Relaxed surfaces of Gd2Mn2Ni5Cu3 (Cmc21)

Miller indices refer to the conventional cell with roughly a = 8.1 Å, b = 10.0 Å, c = 8.6 Å. A slab's termination, or an adsorbate's site, needn't be the most stable one. Unless it was free, the lattice is the bulk crystal's, which may come from another functional.

A (001) slab (12 Cu, 8 Gd, 8 Mn and 20 Ni atoms, net moment 21.9 μB), relaxed in r2SCAN with the first 24 atoms held:
48
Lattice="6.4013 0 0 -1.2968 6.2685 0 0 0 31.221" pbc="T T F"
Gd 2.193 0.707 12.025
Mn 5.404 0.812 12.041
Cu 1.566 3.937 12.019
Gd 4.856 3.977 12.025
Ni 0.314 2.338 13.493
Ni 2.879 5.487 13.493
Ni 6.398 0.002 14.188
Ni 4.48 1.564 14.176
Mn 2.533 3.15 14.171
Ni 0.624 4.704 14.187
Cu 2.251 0.771 14.873
Cu 4.806 3.908 14.873
Cu 3.538 2.331 16.348
Gd 0.248 2.291 16.354
Mn -0.299 5.456 16.37
Gd 2.911 5.561 16.354
Ni 2.226 0.782 17.822
Ni 4.79 3.93 17.822
Ni 4.48 1.564 18.516
Mn 2.572 3.119 18.5
Ni 0.624 4.704 18.505
Ni -1.294 6.266 18.517
Cu 0.299 2.361 19.202
Cu 2.853 5.498 19.202
Cu 3.528 2.34 7.715
Mn -0.314 5.469 7.696
Gd 0.26 2.308 7.838
Gd 2.897 5.546 7.838
Ni 2.218 0.78 9.14
Ni 4.79 3.939 9.14
Ni 6.399 0.002 9.805
Ni 4.497 1.551 9.807
Mn 2.579 3.113 9.834
Ni 0.659 4.676 9.766
Cu 0.304 2.357 10.578
Cu 2.857 5.494 10.578
Gd 2.183 0.718 20.715
Mn 5.392 0.822 20.7
Cu 1.611 3.9 20.701
Gd 4.843 3.985 20.715
Ni 0.279 2.374 22.285
Ni 2.836 5.514 22.285
Ni 0.556 4.76 22.633
Ni -1.286 6.26 22.698
Ni 4.437 1.599 22.765
Mn 2.507 3.171 23.03
Cu 2.275 0.686 23.444
Cu 4.893 3.902 23.444

A (021) slab (18 Cu, 12 Gd, 12 Mn and 30 Ni atoms, net moment 32.7 μB), relaxed in r2SCAN with the first 24 atoms held:
72
Lattice="8.0839 0 0 -4.042 9.9798 0 0 0 26.9092" pbc="T T F"
Cu 2.023 3.691 11.996
Cu 6.061 3.691 11.996
Cu -2.019 8.663 12.027
Cu 2.019 8.663 12.027
Cu 0 4.977 12.719
Mn 4.042 5.003 12.717
Ni 4.042 7.448 12.745
Ni 0 7.462 12.743
Mn 0 2.444 12.761
Ni 4.042 2.469 12.751
Mn 0 9.948 12.796
Cu 4.042 9.936 12.772
Ni 2.03 1.255 13.471
Ni 6.054 1.255 13.471
Ni -2.03 6.236 13.486
Ni 2.03 6.236 13.486
Ni 0 1.233 14.904
Ni 4.042 1.228 14.891
Gd 2.109 3.726 14.913
Gd 5.975 3.726 14.913
Mn 0 6.224 14.871
Ni 4.042 6.228 14.898
Gd -2.109 8.729 14.89
Gd 2.109 8.729 14.89
Cu 2.072 1.022 7.844
Cu 6.012 1.022 7.844
Cu -2.006 6.15 7.853
Cu 2.006 6.15 7.853
Mn 0 2.499 8.304
Mn 0 7.549 8.304
Mn 4.042 4.871 8.378
Cu 4.042 7.442 8.389
Cu 4.042 2.371 8.524
Ni 0 0.012 8.559
Ni 0 5.063 8.638
Ni 4.042 0.009 8.704
Ni 2.002 3.752 9.148
Ni 6.082 3.752 9.148
Ni -2.032 8.724 9.105
Ni 2.032 8.724 9.105
Gd 2.071 1.238 10.574
Gd 6.013 1.238 10.574
Ni 0 3.647 10.574
Ni 4.042 3.721 10.581
Gd -1.918 6.206 10.599
Gd 1.918 6.206 10.599
Ni 0 8.636 10.603
Mn 4.042 8.671 10.562
Cu 2.021 1.229 16.3
Cu 6.063 1.229 16.3
Cu -2.026 6.185 16.331
Cu 2.026 6.185 16.331
Mn 0 2.524 17.02
Ni 0 0.031 17.095
Cu 4.042 2.502 17.099
Cu 0 7.459 17.074
Mn 4.042 7.472 17.07
Mn 0 9.968 17.054
Ni 0 5.008 17.152
Ni 4.042 5.027 17.183
Ni -2.026 8.763 17.739
Ni 2.026 8.763 17.739
Ni 2.017 3.761 17.859
Ni 6.067 3.761 17.859
Gd 1.912 1.161 19.138
Gd 6.172 1.161 19.138
Ni 0 3.602 19.119
Gd -1.96 6.35 19.115
Gd 1.96 6.35 19.115
Ni 4.042 8.674 19.1
Ni 0 8.762 19.11
Mn 4.042 3.771 19.258

A (010) slab (18 Cu, 12 Gd, 12 Mn and 30 Ni atoms, net moment 34.3 μB), relaxed in r2SCAN:
72
Lattice="8.0839 0 0 0 8.6578 0 0 0 30.2803" pbc="T T F"
Ni 0 4.491 7.987
Ni 0 8.427 7.953
Cu 0 2.155 8.795
Mn 4.042 2.237 8.789
Cu 2.018 0.786 8.917
Cu 6.066 0.786 8.917
Gd 1.959 6.492 8.952
Gd 6.125 6.492 8.952
Ni 1.991 3.597 9.106
Ni 6.093 3.597 9.106
Ni 4.042 0.027 10.088
Ni 4.042 4.332 10.133
Mn 0 0.022 10.23
Mn 0 4.243 10.267
Cu 2.033 5.021 11.431
Cu 6.051 5.021 11.431
Cu 0 6.488 11.443
Mn 4.042 6.522 11.371
Ni 2.03 7.926 11.362
Ni 6.054 7.926 11.362
Gd 2.16 2.146 11.453
Gd 5.924 2.146 11.453
Ni 4.042 4.336 12.643
Ni 4.042 8.637 12.616
Ni 0 0.001 12.659
Ni 0 4.337 12.702
Cu 2.02 0.684 13.891
Cu 6.064 0.684 13.891
Mn 0 2.182 13.853
Cu 4.042 2.16 13.877
Ni 2.015 3.641 13.92
Ni 6.068 3.641 13.92
Gd 1.956 6.502 13.873
Gd 6.128 6.502 13.873
Ni 0 4.325 15.146
Mn 4.042 4.312 15.122
Ni 0 8.654 15.135
Mn 4.042 8.641 15.158
Gd 1.956 2.173 16.407
Gd 6.128 2.173 16.407
Cu 2.02 5.013 16.389
Cu 6.064 5.013 16.389
Mn 0 6.511 16.428
Cu 4.042 6.489 16.404
Ni 2.015 7.97 16.361
Ni 6.068 7.97 16.361
Ni 0 0.008 17.578
Ni 4.042 0.007 17.637
Ni 0 4.33 17.621
Ni 4.042 4.308 17.664
Cu 2.033 0.692 18.849
Cu 6.051 0.692 18.849
Cu 0 2.159 18.838
Gd 2.16 6.475 18.828
Gd 5.924 6.475 18.828
Mn 4.042 2.193 18.909
Ni 2.03 3.597 18.919
Ni 6.054 3.597 18.919
Mn 0 8.572 20.013
Ni 4.042 0.003 20.147
Mn 0 4.351 20.05
Ni 4.042 4.356 20.193
Ni 1.991 7.926 21.174
Ni 6.093 7.926 21.174
Gd 1.959 2.163 21.328
Gd 6.125 2.163 21.328
Cu 2.018 5.115 21.364
Cu 6.066 5.115 21.364
Cu 0 6.484 21.485
Mn 4.042 6.565 21.491
Ni 0 0.162 22.293
Ni 0 4.098 22.327

A (110) slab (24 Cu, 16 Gd, 16 Mn and 40 Ni atoms, net moment 42.8 μB), relaxed in r2SCAN:
96
Lattice="8.6578 0 0 0 12.8025 0 0 0 27.9485" pbc="T T F"
Mn 3.755 9.265 7.841
Mn 0.524 9.3 7.864
Cu 0.819 6.825 8.532
Cu 6.49 9.828 8.523
Cu 0.775 0.328 8.553
Cu 6.508 3.452 8.621
Gd 6.49 0.085 8.662
Ni 3.558 0.341 8.682
Gd 6.483 6.497 8.655
Ni 3.538 6.908 8.663
Ni 8.536 4.5 9.343
Ni 4.488 4.553 9.35
Ni 4.514 10.937 9.367
Ni 8.457 10.945 9.389
Mn 2.185 11.573 9.825
Cu 4.925 2.21 9.926
Mn 2.193 5.312 9.913
Ni 7.975 8.562 9.933
Ni 8.022 2.206 9.988
Cu 4.997 8.608 9.995
Gd 2.149 2.122 10.25
Gd 2.162 8.464 10.415
Ni 8.651 0.001 10.834
Ni 4.369 6.377 10.849
Ni 8.63 6.362 10.81
Ni 4.333 12.798 10.851
Gd 6.491 4.152 11.527
Mn 6.507 0.995 11.608
Cu 0.714 4.158 11.607
Ni 3.604 4.173 11.605
Mn 6.521 7.381 11.622
Cu 0.698 10.583 11.643
Gd 6.493 10.551 11.604
Ni 3.626 10.601 11.655
Ni 4.334 1.926 12.38
Ni 8.64 1.922 12.383
Ni 4.354 8.33 12.418
Ni 8.624 8.323 12.391
Gd 2.173 12.542 13.142
Cu 2.163 2.85 13.175
Gd 2.178 6.119 13.164
Cu 5.028 6.104 13.208
Ni 7.973 6.078 13.167
Cu 2.163 9.286 13.228
Cu 5.02 12.516 13.205
Ni 7.978 12.497 13.172
Mn 4.313 3.823 13.94
Mn 8.645 3.853 13.973
Mn 4.316 10.247 13.976
Mn 8.642 10.276 14.009
Cu 0.691 1.584 14.744
Cu 6.492 4.814 14.72
Cu 0.699 7.995 14.74
Ni 3.649 1.602 14.776
Gd 6.502 1.557 14.807
Ni 3.644 8.021 14.781
Gd 6.507 7.98 14.785
Cu 6.491 11.249 14.773
Ni 0.025 5.77 15.53
Ni 4.296 5.777 15.558
Ni 0.005 12.173 15.569
Ni 4.311 12.177 15.566
Mn 2.178 0.301 16.34
Gd 2.164 3.548 16.344
Cu 5.027 3.517 16.305
Ni 7.955 3.499 16.293
Mn 2.192 6.719 16.326
Cu 5.043 9.942 16.341
Ni 7.933 9.926 16.343
Gd 2.162 9.948 16.422
Ni 0.004 1.302 17.098
Ni 4.322 1.296 17.114
Ni 0.04 7.722 17.099
Ni 4.301 7.737 17.138
Gd 6.49 5.636 17.533
Gd 6.477 11.977 17.699
Cu 0.668 5.492 17.953
Ni 3.646 5.537 18.015
Mn 6.522 8.787 18.035
Cu 0.596 11.889 18.023
Ni 3.693 11.893 17.961
Mn 6.514 2.527 18.124
Ni 0.185 3.163 18.582
Ni 4.129 3.154 18.56
Ni 0.159 9.546 18.598
Ni 4.207 9.599 18.605
Ni 7.887 0.956 19.266
Gd 2.161 1.211 19.287
Ni 7.867 7.191 19.285
Gd 2.154 7.603 19.293
Cu 2.179 10.647 19.327
Cu 5.104 0.969 19.395
Cu 2.161 4.272 19.426
Cu 5.148 7.274 19.417
Mn 4.852 4.8 20.085
Mn 8.084 4.834 20.107

A (112) slab (18 Cu, 12 Gd, 12 Mn and 30 Ni atoms, net moment 32.6 μB), relaxed in r2SCAN with the first 28 atoms held:
72
Lattice="6.4013 0 0 2.5936 15.236 0 0 0 25.7667" pbc="T T F"
Ni 4.515 11.604 10.84
Cu 2.295 12.649 10.953
Gd 4.138 14.821 11.252
Cu 7.429 14.784 11.27
Ni 3.523 1.661 11.602
Ni 1.3 2.702 11.729
Ni 2.591 10.316 11.732
Cu 5.447 3.723 11.856
Gd 1.049 5.815 12.21
Cu 4.16 5.845 12.182
Ni 2.908 7.999 12.487
Ni 5.777 1.411 12.618
Ni 7.074 9.023 12.609
Cu 4.845 10.073 12.732
Gd 6.802 12.13 13.11
Mn 3.591 12.226 13.064
Ni 8.68 14.306 13.392
Mn 3.868 0.124 13.488
Mn 5.127 7.716 13.506
Cu 1.595 1.146 13.635
Gd 3.49 3.348 13.914
Mn 6.7 3.271 13.987
Ni 5.472 5.408 14.276
Ni 3.218 6.446 14.402
Ni 4.515 14.058 14.393
Cu 7.399 7.491 14.515
Cu 6.132 9.626 14.832
Gd 2.842 9.663 14.814
Cu 6.064 4.753 7.793
Gd 2.821 4.916 7.86
Ni 4.797 6.892 8.204
Cu 6.661 8.808 8.245
Ni 2.669 7.982 8.363
Ni 1.238 0.216 8.532
Gd 2.382 10.919 8.69
Cu 5.422 10.88 8.671
Ni 7.139 6.569 8.984
Ni 4.108 13.103 9.046
Ni 8.391 14.211 9.146
Cu 6.12 15.182 9.102
Gd 5.578 2.03 9.541
Mn 2.291 2.144 9.47
Ni 1 4.231 9.821
Mn 6.421 12.86 9.838
Mn 5.178 5.308 9.942
Cu 2.899 6.346 10.169
Mn 1.561 8.45 10.417
Gd 4.789 8.532 10.41
Ni 6.821 10.617 10.709
Ni 3.246 3.968 10.754
Ni 4.851 11.749 15.177
Ni 1.261 5.133 15.272
Ni 2.608 12.806 15.342
Cu 6.757 13.828 15.416
Gd 6.138 0.694 15.711
Cu 2.895 0.778 15.684
Ni 7.074 11.512 16.144
Ni 1.59 2.915 16.16
Ni 5.735 3.855 16.183
Cu 3.491 4.841 16.221
Mn 2.218 6.969 16.65
Gd 5.395 7.02 16.622
Ni 7.475 9.168 16.8
Mn 5.254 10.237 17.18
Cu 2.837 11.157 17.214
Mn 3.837 2.631 17.26
Gd 4.692 13.554 17.285
Ni 3.345 8.831 17.533
Ni 4.242 0.237 17.646
Mn 7.92 13.303 17.592
Ni 1.919 1.094 17.782
Cu 6.24 2.237 17.934
